Relaxed structures from a DFT study of randomly placed Rh atoms on Al sites in RhAl (Pm-3m); 2.8 per 100 lattice sites, or 6% of the Al sites

They can include metastable forms, forms that only their symmetry keeps from distorting, and reference structures, such as a clean host or a free molecule. Many lattices were held, and may come from another functional. Learned potentials proposed many of the starting structures, and made any amorphous part.

A periodic cell (100 Al and 112 Rh atoms), relaxed in PBEsol with the lattice free:
212
Lattice="0.0004 -11.9128 5.9583 2.9813 -5.9563 -11.9165 14.893 2.9764 2.9766" pbc="T T T"
Al 4.479 -7.447 -10.353
Al 10.423 -4.474 -10.416
Rh 2.952 -8.963 -8.969
Rh 5.999 -8.996 -8.985
Rh 8.905 -5.997 -8.966
Rh 11.953 -5.982 -8.964
Rh 2.944 -5.917 -8.968
Rh 5.983 -5.916 -8.969
Al 4.422 -10.409 -7.487
Al 10.436 -7.373 -7.463
Al 4.474 -4.503 -7.461
Al 7.517 -4.45 -7.452
Al 4.471 -13.405 -7.447
Al 7.476 -10.447 -7.415
Rh 4.506 -7.447 -7.424
Al 7.34 -7.448 -7.365
Al 13.408 -7.446 -7.442
Rh 10.42 -4.468 -7.448
Al 13.342 -4.469 -7.438
Al 16.385 -4.468 -7.45
Rh 9.038 -8.934 -6.078
Rh 2.978 -14.9 -5.964
Rh 5.95 -14.903 -5.965
Rh 2.968 -11.931 -5.958
Rh 5.932 -11.947 -5.979
Rh 8.98 -11.933 -5.99
Rh 11.929 -11.908 -5.959
Rh 5.884 -9.092 -6.035
Rh 11.946 -8.943 -5.961
Rh 14.907 -8.941 -5.961
Rh 2.979 -5.955 -5.958
Rh 14.898 -5.957 -5.962
Rh 14.895 -2.981 -5.967
Rh 3.01 -2.937 -5.999
Rh 5.96 -2.935 -5.959
Rh 2.932 -8.972 -5.92
Rh 8.922 -5.967 -5.934
Rh 11.949 -5.993 -5.914
Rh 5.979 -5.799 -5.938
Rh 8.905 -2.937 -5.918
Rh 11.947 -2.938 -5.922
Al 4.57 -7.449 -4.566
Al 4.472 -16.379 -4.469
Al 7.444 -16.375 -4.473
Al 4.471 -13.412 -4.47
Al 10.432 -13.398 -4.469
Al 13.423 -13.389 -4.472
Al 7.445 -13.323 -4.469
Al 4.489 -10.446 -4.455
Al 10.371 -10.411 -4.476
Al 13.399 -10.423 -4.473
Al 16.388 -10.428 -4.469
Rh 7.477 -10.318 -4.457
Rh 7.41 -7.603 -4.511
Al 10.376 -7.461 -4.469
Al 13.41 -7.455 -4.463
Al 16.38 -7.447 -4.467
Rh 1.487 -4.461 -4.465
Al 10.424 -4.463 -4.526
Al 13.408 -4.477 -4.472
Al 16.448 -4.477 -4.474
Al 4.41 -4.445 -4.458
Al 10.428 -1.486 -4.469
Al 13.409 -1.486 -4.463
Al 7.455 -4.485 -4.44
Al 16.377 -1.489 -4.414
Rh 2.975 -14.885 -2.989
Rh 5.956 -14.883 -2.985
Rh 8.909 -14.866 -3.016
Rh 11.96 -14.862 -3.015
Rh 14.907 -14.896 -2.981
Rh 2.964 -11.92 -2.98
Rh 5.936 -11.927 -2.959
Rh 11.93 -11.903 -2.98
Rh 14.903 -11.914 -2.985
Rh 2.945 -8.943 -2.973
Rh 11.946 -8.935 -2.976
Rh 14.901 -8.943 -2.982
Rh 3.015 -6.001 -2.957
Rh 11.916 -5.958 -2.971
Rh 14.886 -5.966 -2.979
Rh 5.951 -5.928 -2.964
Rh 8.953 -5.941 -2.969
Rh 5.963 -2.967 -2.975
Rh 8.938 -2.973 -2.967
Rh 11.91 -2.977 -2.967
Rh 14.866 -3.023 -3.015
Rh 8.986 -11.938 -2.941
Rh 5.838 -8.959 -2.891
Rh 9.042 -8.925 -2.881
Rh 3.006 -2.935 -2.947
Al 7.439 -7.455 -1.564
Al 1.494 -4.473 -1.568
Al 10.428 -13.47 -1.486
Al 4.479 -13.397 -1.493
Al 7.447 -13.393 -1.491
Al 13.409 -13.403 -1.492
Al 16.379 -13.403 -1.491
Al 1.485 -10.42 -1.496
Al 4.438 -10.435 -1.468
Al 7.453 -10.41 -1.547
Al 10.445 -10.436 -1.47
Al 13.41 -10.425 -1.495
Al 16.387 -10.429 -1.492
Al 1.489 -7.449 -1.494
Al 4.461 -7.44 -1.48
Al 10.44 -7.432 -1.472
Al 13.406 -7.445 -1.497
Al 16.377 -7.446 -1.486
Al 4.474 -4.472 -1.493
Al 7.447 -4.465 -1.501
Al 10.418 -4.469 -1.501
Al 13.397 -4.475 -1.495
Al 16.384 -4.419 -1.485
Al 1.49 -1.483 -1.479
Al 4.471 -1.483 -1.482
Al 10.433 -1.492 -1.486
Al 13.473 -1.493 -1.494
Al 7.448 -1.428 -1.496
Rh 2.965 -11.9 0.003
Rh 5.965 -11.886 -0.002
Rh 8.935 -11.896 0.002
Rh 11.921 -11.902 -0.002
Rh 14.895 -11.911 -0.011
Rh 2.965 -8.933 0.008
Rh 5.959 -8.933 0.014
Rh 8.936 -8.93 0.02
Rh 11.926 -8.931 0.005
Rh 14.89 -8.938 -0.005
Rh 2.972 -5.958 0.003
Rh 5.967 -5.961 0
Rh 8.93 -5.956 0.001
Rh 11.912 -5.958 0.006
Rh 14.879 -5.968 0.002
Rh 2.975 -2.985 -0.012
Rh 5.966 -2.987 -0.011
Rh 8.931 -2.987 -0.002
Rh 11.907 -2.983 0
Rh 14.854 -3.015 0.03
Rh 0.005 -0.003 -0.005
Rh 2.967 -0.002 -0.01
Rh 5.927 -0.035 0.028
Rh 8.964 -0.029 0.031
Rh 11.918 0 -0.007
Rh 14.853 0.043 0.034
Al 1.49 -13.463 1.49
Al 4.47 -13.394 1.476
Al 7.44 -13.393 1.492
Al 1.487 -10.43 1.496
Al 4.464 -10.419 1.486
Al 7.452 -10.415 1.548
Al 10.427 -10.422 1.487
Al 13.399 -10.419 1.487
Al 16.383 -10.422 1.484
Al 1.491 -7.445 1.494
Al 4.464 -7.441 1.481
Al 7.448 -7.448 1.48
Al 10.427 -7.442 1.483
Al 13.407 -7.447 1.493
Al 1.492 -4.469 1.476
Al 4.486 -4.479 1.478
Al 7.446 -4.466 1.491
Al 10.418 -4.468 1.483
Al 13.399 -4.472 1.494
Al 4.451 -1.511 1.494
Al 7.444 -1.498 1.49
Al 10.438 -1.5 1.484
Al 13.403 -1.485 1.492
Al 10.436 1.484 1.486
Al 13.4 1.496 1.497
Rh 5.923 -11.936 2.944
Rh 14.858 -11.874 2.942
Rh 2.968 -11.902 2.975
Rh 8.972 -11.938 2.952
Rh 11.916 -11.909 2.985
Rh 2.967 -8.938 2.978
Rh 5.919 -8.905 2.95
Rh 8.975 -8.899 2.955
Rh 11.921 -8.93 2.982
Rh 14.896 -8.924 2.976
Rh 2.979 -5.973 2.971
Rh 5.965 -5.961 2.968
Rh 8.943 -5.952 2.978
Rh 11.919 -5.952 2.98
Rh 14.894 -5.957 2.984
Rh 5.97 -2.984 2.956
Rh 8.948 -2.982 2.976
Rh 11.918 -2.98 2.982
Rh 14.895 -2.981 2.981
Rh 11.922 -0.001 2.983
Rh 14.902 -0.003 2.975
Al 7.471 -4.48 4.444
Al 1.495 -10.427 4.467
Al 4.519 -10.427 4.469
Rh 7.442 -10.423 4.477
Al 10.366 -10.426 4.47
Al 13.398 -10.419 4.465
Al 7.446 -7.514 4.468
Al 4.464 -7.448 4.473
Al 10.427 -7.44 4.473
Al 13.406 -7.448 4.468
Al 10.425 -4.468 4.47
Al 13.409 -4.469 4.465
Al 13.406 -1.491 4.462
Rh 14.895 -8.928 5.95
Rh 5.92 -8.917 5.994
Rh 8.971 -8.908 5.987
Rh 11.923 -8.937 5.952
Rh 11.923 -5.955 5.955
Rh 14.89 -5.96 5.956
Rh 14.888 -2.995 5.951
Al 13.409 -7.457 7.445

A periodic cell (100 Al and 112 Rh atoms), relaxed in PBEsol with the lattice free:
212
Lattice="-2.9698 11.9552 5.9499 2.9738 -5.978 11.9026 14.8532 2.988 0.0037" pbc="T T T"
Al 7.415 4.478 1.42
Al 1.503 1.463 1.473
Al 4.444 1.473 1.516
Al 7.439 1.463 1.51
Al 10.411 1.497 1.49
Al 10.396 4.48 1.472
Al 13.361 4.524 1.477
Rh 11.862 3.034 2.941
Rh 3.011 5.937 2.945
Rh 8.942 5.928 2.949
Rh -0.034 5.966 2.939
Rh 2.998 0.031 3.02
Rh 5.948 -0.019 2.989
Rh 2.975 3 2.986
Rh 5.948 2.973 3.004
Rh 8.904 2.975 2.981
Rh 0.006 3.051 2.977
Rh 14.843 3.198 2.993
Rh 5.915 5.931 2.976
Rh 11.882 5.999 2.98
Al 1.367 -1.499 4.345
Rh 13.423 1.483 4.41
Al 4.445 -1.503 4.466
Al 1.5 1.535 4.474
Al 4.465 1.494 4.473
Al 7.435 1.49 4.461
Al 10.466 1.492 4.45
Al 4.459 4.47 4.459
Al 7.428 4.529 4.456
Al 10.401 4.475 4.457
Al 13.352 4.472 4.486
Al 1.485 4.557 4.46
Al -1.426 7.468 4.46
Rh 1.492 7.472 4.465
Al 4.454 7.469 4.466
Rh 7.419 7.469 4.459
Al 10.327 7.469 4.458
Al 13.359 7.471 4.464
Al 7.432 10.416 4.474
Al 10.403 10.463 4.461
Rh 5.946 -0.015 5.946
Rh 8.909 -0.004 5.924
Rh 8.906 2.98 5.939
Rh 11.879 8.947 5.943
Rh 11.856 11.909 5.913
Rh 0.022 11.97 5.922
Rh 5.946 11.957 5.946
Rh 8.915 11.97 5.948
Rh 14.89 -0.051 5.986
Rh 2.971 -0.012 5.953
Rh 11.859 -0.044 5.964
Rh 0.008 2.997 5.957
Rh 2.975 2.985 5.961
Rh 5.944 2.978 5.956
Rh 11.872 3.013 5.966
Rh 14.884 3.027 5.987
Rh -0.031 5.938 5.99
Rh 3.001 5.942 5.987
Rh 5.916 5.941 5.983
Rh 8.942 5.938 5.984
Rh 11.888 5.983 5.95
Rh -0.018 8.976 5.967
Rh 2.997 8.989 5.992
Rh 5.916 8.995 5.982
Rh 8.941 8.992 5.98
Rh 2.97 11.923 5.956
Al 1.484 -1.497 7.43
Al 4.456 -1.494 7.438
Al 1.494 1.491 7.442
Al 4.456 1.482 7.432
Al 7.417 1.506 7.416
Al 10.413 1.513 7.412
Al 13.377 1.485 7.369
Al 1.488 4.479 7.442
Al 7.431 4.48 7.44
Al 10.403 4.476 7.443
Al 13.374 4.482 7.438
Al -1.474 7.483 7.424
Al 1.488 7.466 7.385
Al 4.458 7.47 7.446
Al 7.428 7.466 7.376
Al 10.401 7.461 7.44
Al 13.363 7.461 7.446
Al 10.393 10.434 7.431
Al 7.42 10.458 7.431
Al 7.444 -1.489 7.499
Al 10.389 -1.493 7.507
Al 4.463 4.469 7.456
Rh -1.545 10.461 7.501
Al 1.423 10.46 7.454
Al 4.45 10.468 7.451
Al 10.518 13.449 7.552
Rh 8.921 0.122 8.843
Rh 2.97 -2.981 8.929
Rh 5.923 -3.001 8.912
Rh 2.967 -0.003 8.927
Rh 5.922 0.021 8.91
Rh 11.913 0.033 8.916
Rh 14.863 0.002 8.942
Rh 0.004 2.98 8.933
Rh 2.972 2.984 8.926
Rh 5.943 2.994 8.929
Rh 8.911 3.018 8.923
Rh 11.889 2.995 8.93
Rh 14.855 2.986 8.938
Rh 0.009 5.954 8.94
Rh 2.974 5.973 8.938
Rh 5.949 5.98 8.936
Rh 8.913 5.98 8.936
Rh 11.889 5.962 8.934
Rh 8.905 8.943 8.93
Rh 11.883 8.899 8.936
Rh 2.978 8.959 8.936
Rh 5.945 8.958 8.928
Rh 11.886 11.748 8.925
Rh 5.94 11.947 8.925
Rh 8.88 11.907 8.892
Rh 0.035 8.911 8.962
Al 4.454 -4.479 10.414
Al 1.495 -1.49 10.411
Al 4.517 -1.488 10.417
Rh 7.574 -1.486 10.428
Rh 10.266 -1.495 10.422
Al 13.313 -1.493 10.424
Al 16.329 -1.484 10.415
Al 1.488 1.489 10.413
Al 4.453 1.495 10.417
Al 7.431 1.454 10.416
Al 10.406 1.463 10.416
Al 13.371 1.497 10.408
Al 1.49 4.478 10.415
Al 4.459 4.483 10.411
Al 7.433 4.479 10.415
Al 10.398 4.477 10.412
Al 13.366 4.476 10.417
Al 1.494 7.467 10.42
Al 4.458 7.477 10.412
Al 7.429 7.475 10.41
Al 10.394 7.472 10.417
Al 13.373 7.462 10.42
Al 13.386 10.426 10.43
Al 4.464 10.452 10.418
Al 7.423 10.451 10.416
Al 10.38 10.481 10.431
Rh 2.967 -2.965 11.892
Rh 5.917 -3.002 11.921
Rh 11.902 -3.02 11.917
Rh 14.862 -2.984 11.902
Rh 17.795 -2.944 11.873
Rh 2.964 0.009 11.89
Rh 5.912 0.04 11.907
Rh 11.907 0.034 11.913
Rh 14.859 0.015 11.902
Rh 2.971 2.991 11.891
Rh 5.939 3.002 11.889
Rh 8.919 3.028 11.898
Rh 11.886 3.002 11.899
Rh 14.854 2.995 11.901
Rh 0.009 5.968 11.909
Rh 2.973 5.977 11.897
Rh 5.941 5.977 11.895
Rh 8.915 5.985 11.9
Rh 11.882 5.981 11.903
Rh 14.853 5.975 11.902
Rh 11.888 8.947 11.912
Rh 0.004 8.969 11.905
Rh 2.977 8.969 11.9
Rh 5.943 8.962 11.882
Rh 8.914 8.958 11.901
Rh 8.918 -3.116 11.992
Rh 8.931 0.144 11.979
Al 7.448 -1.499 13.301
Al 4.461 -1.49 13.385
Al 1.483 1.498 13.387
Al 7.42 1.519 13.405
Al 13.369 1.5 13.393
Al 16.337 1.5 13.388
Al 1.484 4.49 13.394
Al 4.458 4.481 13.392
Al 7.428 4.499 13.38
Al 10.396 4.494 13.39
Al 13.375 4.494 13.388
Al 1.488 7.479 13.391
Al 4.442 7.452 13.377
Al 7.441 7.452 13.378
Al 10.397 7.474 13.396
Al 13.368 7.47 13.401
Al 10.403 10.46 13.4
Al 13.379 10.458 13.403
Al 4.458 1.497 13.456
Al 10.411 1.513 13.485
Rh 2.934 3.028 14.844
Rh 5.939 8.854 14.788
Rh 5.97 3.016 14.853
Rh 8.888 3.038 14.861
Rh 11.916 3.04 14.854
Rh 14.853 2.994 14.878
Rh 0 5.98 14.87
Rh 2.97 5.976 14.876
Rh 5.94 5.954 14.878
Rh 8.919 5.984 14.886
Rh 11.883 5.992 14.879
Rh 14.849 5.983 14.873
Rh 8.939 8.949 14.866
Rh 11.891 8.97 14.883
Al 4.459 4.426 16.369
Al 1.473 4.492 16.429
Al 7.425 4.495 16.374
Al 4.458 7.511 16.368
Al 7.424 7.509 16.364
Al 10.409 7.472 16.373
Al 13.372 7.475 16.383

A periodic cell (100 Al and 112 Rh atoms), relaxed in PBEsol with the lattice free:
212
Lattice="0.0003 -5.9433 11.8832 -8.9702 8.9125 5.9402 -11.9618 -8.9138 -2.9706" pbc="T T T"
Al -13.473 -7.426 -1.486
Al -10.506 -7.431 -1.481
Rh -11.978 -8.914 -0.005
Rh -14.964 -5.95 0.005
Rh -9.006 -5.963 0.015
Rh -11.994 -5.947 0.009
Rh -9.005 -2.956 0.017
Rh -5.938 -2.952 0.018
Rh -0.021 -0.008 0
Al -7.476 -4.456 1.403
Al -13.466 -7.431 1.499
Al -10.459 -7.422 1.479
Al -16.443 -4.454 1.492
Al -13.466 -4.459 1.494
Al -10.47 -4.463 1.489
Al -4.481 -4.455 1.488
Al -13.455 -1.491 1.486
Al -10.465 -1.494 1.49
Al -7.475 -1.499 1.464
Al -4.481 -1.488 1.484
Al -1.492 -1.484 1.497
Al -4.488 1.478 1.477
Rh -11.921 -8.874 2.936
Rh -8.949 -8.908 2.958
Rh -14.956 -5.942 2.969
Rh -11.97 -5.942 2.967
Rh -8.952 -5.94 2.964
Rh -5.983 -5.937 2.967
Rh -17.941 -2.98 2.971
Rh -14.959 -2.976 2.971
Rh -11.96 -2.973 2.968
Rh -8.966 -2.973 2.966
Rh -5.982 -2.971 2.971
Rh -2.985 -2.964 2.967
Rh -17.985 -0.033 3.005
Rh -14.904 -0.038 3.001
Rh -11.931 -0.014 2.967
Rh -8.961 -0.012 2.965
Rh -5.98 -0.008 2.967
Rh -2.994 -0.005 2.963
Rh -8.944 2.966 2.972
Rh -5.979 2.964 2.973
Al -16.44 1.604 4.332
Al -10.51 -10.413 4.433
Al -10.423 -7.418 4.442
Al -10.459 -4.453 4.444
Al -7.466 -4.465 4.448
Al -16.456 -4.444 4.449
Al -7.47 1.485 4.448
Rh -13.458 -10.344 4.502
Al -7.462 -7.435 4.521
Al -13.468 -4.474 4.453
Al -4.485 -4.455 4.455
Al -19.445 -1.486 4.464
Al -16.446 -1.473 4.456
Al -13.455 -1.493 4.461
Al -10.461 -1.498 4.53
Al -7.472 -1.495 4.452
Al -4.494 -1.489 4.457
Al -1.497 -1.474 4.535
Al -13.429 1.483 4.455
Al -10.449 1.481 4.452
Al -4.497 1.486 4.452
Al -13.433 4.453 4.493
Al -10.447 4.452 4.455
Al -7.471 4.456 4.459
Al -13.466 -7.535 4.567
Rh -8.944 -8.957 5.915
Rh -15.152 -8.916 5.936
Rh -11.789 -8.888 5.937
Rh -15.015 -5.909 5.901
Rh -11.924 -5.921 5.906
Rh -8.98 -5.927 5.926
Rh -5.944 -5.925 5.926
Rh -17.947 -2.967 5.936
Rh -14.966 -2.961 5.938
Rh -12.013 -2.996 5.91
Rh -8.924 -2.998 5.913
Rh -5.985 -2.964 5.948
Rh -3.017 -2.985 5.919
Rh -17.939 0.002 5.933
Rh -14.966 0.005 5.935
Rh -11.99 0.034 5.911
Rh -8.935 0.034 5.909
Rh -5.995 0.002 5.937
Rh -3.039 0.037 5.908
Rh -8.964 2.982 5.947
Rh -5.99 2.975 5.941
Rh -11.931 5.945 5.947
Rh -8.963 5.943 5.94
Rh -11.948 -11.927 5.971
Rh -14.913 2.953 5.959
Rh -11.927 2.977 5.953
Al -13.475 -10.29 7.312
Al -10.501 -10.414 7.416
Rh -13.477 -7.467 7.373
Al -16.427 -7.412 7.442
Al -10.465 -7.392 7.428
Al -4.498 -7.416 7.409
Al -13.471 -4.537 7.414
Al -7.468 -4.539 7.438
Al -4.483 -4.455 7.434
Al -16.455 -4.449 7.43
Al -10.465 -4.387 7.423
Al -1.499 -4.384 7.434
Al -19.424 -1.47 7.422
Al -16.438 -1.478 7.42
Al -13.413 -1.484 7.421
Rh -10.467 -1.494 7.427
Al -7.542 -1.49 7.431
Al -4.472 -1.504 7.41
Al -10.462 1.416 7.426
Al -16.444 1.489 7.411
Al -13.461 1.488 7.425
Al -7.484 1.489 7.43
Al -4.524 1.496 7.416
Al -10.459 4.456 7.431
Al -7.48 4.466 7.43
Rh -7.47 -7.496 7.486
Rh -12.038 -11.894 8.913
Rh -9.16 -11.885 8.917
Rh -15.012 -8.95 8.945
Rh -11.999 -8.948 8.95
Rh -9.156 -8.923 8.907
Rh -5.772 -8.93 8.906
Rh -17.956 -5.94 8.906
Rh -15.003 -5.916 8.927
Rh -11.95 -5.93 8.928
Rh -9.008 -5.926 8.941
Rh -5.927 -5.92 8.946
Rh -2.967 -5.947 8.912
Rh -20.904 -2.99 8.885
Rh -17.932 -2.967 8.898
Rh -14.961 -2.964 8.896
Rh -12.011 -3.003 8.93
Rh -8.929 -3.001 8.944
Rh -5.994 -2.966 8.91
Rh -3.034 -2.997 8.947
Rh -14.956 0.006 8.9
Rh -11.995 0.044 8.937
Rh -8.955 0.041 8.95
Rh -6.039 0.004 8.911
Rh -11.954 2.983 8.912
Rh -8.979 2.984 8.91
Rh -6.006 2.983 8.908
Rh -8.973 5.952 8.908
Rh -7.47 -10.401 10.296
Al -7.469 -7.556 10.272
Al -13.475 -7.432 10.328
Al -10.465 -1.494 10.319
Al -13.479 -10.4 10.393
Al -10.479 -10.406 10.437
Al -16.453 -7.43 10.404
Al -10.496 -7.431 10.407
Al -4.45 -7.425 10.401
Al -19.431 -4.451 10.402
Al -13.467 -4.461 10.401
Al -10.467 -4.459 10.405
Al -7.47 -4.483 10.399
Al -4.489 -4.459 10.408
Al -1.504 -4.45 10.397
Al -16.437 -1.489 10.399
Al -13.442 -1.487 10.382
Al -7.482 -1.487 10.4
Al -4.527 -1.498 10.405
Al -13.459 1.49 10.407
Al -10.463 1.493 10.404
Al -7.475 1.496 10.408
Al -10.467 4.462 10.399
Al -7.477 4.46 10.397
Al -16.442 -4.446 10.47
Rh -14.965 -8.922 11.9
Rh -11.989 -8.919 11.901
Rh -17.968 -5.968 11.865
Rh -14.919 -5.973 11.873
Rh -11.955 -5.95 11.891
Rh -8.959 -5.957 11.881
Rh -2.986 -5.95 11.886
Rh -5.981 -5.95 11.885
Rh -11.927 -2.977 11.883
Rh -8.961 -2.973 11.891
Rh -5.995 -2.974 11.893
Rh -3.016 -2.978 11.888
Rh -17.958 -2.943 11.853
Rh -14.905 -2.936 11.864
Rh -14.9 -0.038 11.862
Rh -11.921 -0.001 11.884
Rh -8.966 -0.003 11.894
Rh -6.001 -0.002 11.892
Rh -11.939 2.972 11.889
Rh -8.974 2.973 11.887
Al -13.38 -1.487 13.345
Al -16.448 -7.354 13.379
Al -19.404 -4.477 13.355
Al -13.471 -4.48 13.353
Al -10.449 -4.476 13.36
Al -7.478 -4.472 13.363
Rh -16.435 -4.397 13.427
Al -10.44 -1.491 13.36
Al -7.472 -1.485 13.373
Al -4.497 -1.494 13.38
Al -10.455 1.492 13.369
Al -7.479 1.486 13.368
Al -16.438 -1.491 13.505
Rh -14.744 -2.961 14.847
Rh -11.881 -2.984 14.852
Rh -11.881 -0.004 14.857
Rh -8.947 -0.005 14.86
Rh -5.978 -0.01 14.866
Rh -8.976 2.961 14.853
Al -10.453 1.486 16.336
Al -7.475 1.486 16.342
